Relaxed structures from a DFT study of these cases:
- solid Mo(C4H6F3O)4O (C4H6F3O has SMILES CC(C)([O-])C(F)(F)F); molecular crystal, hypothetical packing copied from the W analogue
- gaseous Mo(C4H6F3O)4O (C4H6F3O has SMILES CC(C)([O-])C(F)(F)F); hypothetical packing copied from the W analogue

They can include metastable forms, forms that only their symmetry keeps from distorting, and reference structures, such as a clean host or a free molecule. Many lattices were held, and may come from another functional.

The crystal (Mo(C4H6F3O)4O), relaxed in rev-vdW-DF2 with the lattice free:
{"group": "P-1", "cell": {"a": 5.976, "b": 10.477, "c": 19.416, "alpha": 80.24, "beta": 81.2, "gamma": 74.04}, "sites": [["C", "2i", 0.0826, 0.5641, 0.5887], ["C", "2i", 0.0938, 0.3477, 0.9276], ["C", "2i", 0.0998, 0.4202, 0.2868], ["C", "2i", 0.1317, 0.5463, 0.6659], ["C", "2i", 0.2153, 0.9636, 0.9097], ["C", "2i", 0.2459, 0.9185, 0.786], ["C", "2i", 0.2662, 0.7663, 0.3895], ["C", "2i", 0.2938, 0.6332, 0.6722], ["C", "2i", 0.295, 0.0018, 0.3833], ["C", "2i", 0.3183, 0.3708, 0.8846], ["C", "2i", 0.3258, 0.5163, 0.8859], ["C", "2i", 0.366, 0.9651, 0.8377], ["C", "2i", 0.3873, 0.1237, 0.1532], ["C", "2i", 0.4262, 0.1833, 0.5495], ["C", "2i", 0.4348, 0.8537, 0.3869], ["C", "2i", 0.4609, 0.7249, 0.0886], ["F", "2i", 0.005, 0.9543, 0.0944], ["F", "2i", 0.031, 0.3065, 0.4337], ["F", "2i", 0.0552, 0.5149, 0.4205], ["F", "2i", 0.1333, 0.6079, 0.8611], ["F", "2i", 0.1367, 0.0231, 0.4412], ["F", "2i", 0.1719, 0.043, 0.326], ["F", "2i", 0.1899, 0.8378, 0.9354], ["F", "2i", 0.2835, 0.5324, 0.5441], ["F", "2i", 0.3099, 0.004, 0.9593], ["F", "2i", 0.3319, 0.5394, 0.9525], ["F", "2i", 0.436, 0.0868, 0.3791], ["F", "2i", 0.4824, 0.4525, 0.1541], ["H", "2i", 0.0616, 0.5793, 0.0919], ["H", "2i", 0.0629, 0.4288, 0.2323], ["H", "2i", 0.0716, 0.9862, 0.7792], ["H", "2i", 0.0822, 0.2463, 0.9245], ["H", "2i", 0.0953, 0.3563, 0.9832], ["H", "2i", 0.1356, 0.7794, 0.436], ["H", "2i", 0.1752, 0.7918, 0.3419], ["H", "2i", 0.2008, 0.3172, 0.3027], ["H", "2i", 0.2051, 0.7402, 0.6605], ["H", "2i", 0.2055, 0.4899, 0.2893], ["H", "2i", 0.2268, 0.8168, 0.8052], ["H", "2i", 0.2811, 0.1216, 0.2046], ["H", "2i", 0.3049, 0.0871, 0.1163], ["H", "2i", 0.3059, 0.7103, 0.1242], ["H", "2i", 0.3084, 0.1178, 0.5526], ["H", "2i", 0.3219, 0.2875, 0.5484], ["H", "2i", 0.3401, 0.6133, 0.7263], ["H", "2i", 0.3528, 0.9177, 0.7348], ["H", "2i", 0.3657, 0.6609, 0.3936], ["H", "2i", 0.3928, 0.228, 0.1338], ["H", "2i", 0.4447, 0.7086, 0.0353], ["H", "2i", 0.4541, 0.8255, 0.4996], ["H", "2i", 0.455, 0.6094, 0.6358], ["H", "2i", 0.4709, 0.8283, 0.0869], ["Mo", "2i", 0.2641, 0.2547, 0.7503], ["O", "2i", 0.0234, 0.746, 0.2361], ["O", "2i", 0.2516, 0.4086, 0.6803], ["O", "2i", 0.3193, 0.363, 0.8115], ["O", "2i", 0.3786, 0.1008, 0.8165], ["O", "2i", 0.4054, 0.1529, 0.6759]]}

A free molecule (16 C, 12 F, 24 H, 1 Mo and 5 O atoms), relaxed in rev-vdW-DF2:
58
pbc="F F F"
H 2.42 -2.129 2.624
H 1.551 -2.039 4.189
H 1.708 -0.585 3.165
H -0.838 -0.345 3.285
H -1.047 -1.876 4.171
H -1.884 -1.629 2.609
H 0.822 2.559 -3.17
H -0.45 2.185 -4.375
H 0.39 0.863 -3.519
H -1.909 -0.02 -2.822
H -2.773 1.369 -3.527
H -2.971 0.986 -1.792
H -1.607 -2.759 -2.036
H -0.75 -3.334 -0.577
H -0.55 -4.198 -2.124
H 2.669 -2.189 -1.723
H 2.036 -3.859 -1.855
H 1.78 -2.924 -0.355
H -1.344 3.057 0.93
H -0.882 4.008 2.365
H -1.51 2.346 2.56
H 2.435 2.866 0.863
H 1.476 4.325 1.263
H 0.997 3.292 -0.112
O -1.944 -0.258 0.327
F 1.125 -4.113 1.646
F -1.056 -3.885 1.7
F 0.071 -4.109 3.572
F -0.547 4.19 -1.743
F -2.126 3.836 -3.226
F -2.495 3.415 -1.102
F 1.635 -1.291 -3.872
F -0.519 -1.647 -4.068
F 0.881 -3.337 -4.125
F 2.411 1.827 3.191
F 0.419 1.633 4.085
F 1.286 3.624 3.76
O 0.346 -1.516 1.099
O -0.423 1.506 -1.086
O 0.313 -0.986 -1.486
O 0.514 1.096 1.346
C 1.572 -1.672 3.153
C -0.961 -1.429 3.17
C -0.005 1.88 -3.417
C -2.26 1.002 -2.628
C -0.676 -3.207 -1.663
C 1.842 -2.857 -1.447
C -0.894 2.999 1.927
C 1.422 3.29 0.897
C 0.101 -3.529 2.336
C -1.555 3.337 -2.091
C 0.631 -2.141 -3.517
C 1.165 2.379 3.214
C 0.257 -1.997 2.442
C -1.058 1.891 -2.308
C 0.518 -2.314 -1.985
C 0.526 2.452 1.809
Mo -0.287 -0.038 0.048

A free molecule (16 C, 12 F, 24 H, 1 Mo and 5 O atoms), relaxed in rev-vdW-DF2:
58
pbc="F F F"
H 2.357 -1.95 2.794
H 1.362 -1.935 4.284
H 1.479 -0.471 3.269
H -1.083 -0.452 3.195
H -1.233 -2.004 4.056
H -1.957 -1.815 2.431
H 0.997 2.581 -3.084
H -0.158 2.161 -4.388
H 0.645 0.87 -3.453
H -1.687 -0.069 -2.955
H -2.528 1.297 -3.731
H -2.854 0.909 -2.015
H -1.337 -2.813 -2.138
H -0.55 -3.351 -0.626
H -0.215 -4.205 -2.154
H 2.885 -2.06 -1.567
H 2.331 -3.756 -1.728
H 1.948 -2.829 -0.251
H -1.609 2.944 0.813
H -1.358 3.909 2.29
H -1.888 2.207 2.416
H 2.164 3.01 1.13
H 1.071 4.396 1.434
H 0.809 3.348 0.013
O -1.94 -0.365 0.168
F 1.322 -4.027 1.718
F -0.868 -3.995 1.606
F 0.13 -4.121 3.558
F -0.524 4.177 -1.787
F -1.957 3.777 -3.4
F -2.504 3.361 -1.315
F -0.174 -1.655 -4.101
F 1.295 -3.286 -4.065
F 1.947 -1.209 -3.773
F 1.976 1.948 3.434
F -0.077 1.608 4.123
F 0.677 3.657 3.894
O 0.364 -1.503 1.106
O -0.392 1.498 -1.104
O 0.468 -0.959 -1.471
O 0.327 1.109 1.402
C 1.435 -1.565 3.251
C -1.104 -1.542 3.067
C 0.213 1.876 -3.394
C -2.078 0.943 -2.792
C -0.412 -3.221 -1.706
C 2.071 -2.762 -1.337
C -1.258 2.907 1.85
C 1.126 3.363 1.061
C 0.201 -3.538 2.325
C -1.477 3.298 -2.215
C 0.959 -2.101 -3.477
C 0.698 2.413 3.334
C 0.214 -1.998 2.44
C -0.93 1.863 -2.378
C 0.76 -2.277 -1.955
C 0.2 2.457 1.872
Mo -0.281 -0.053 0.024
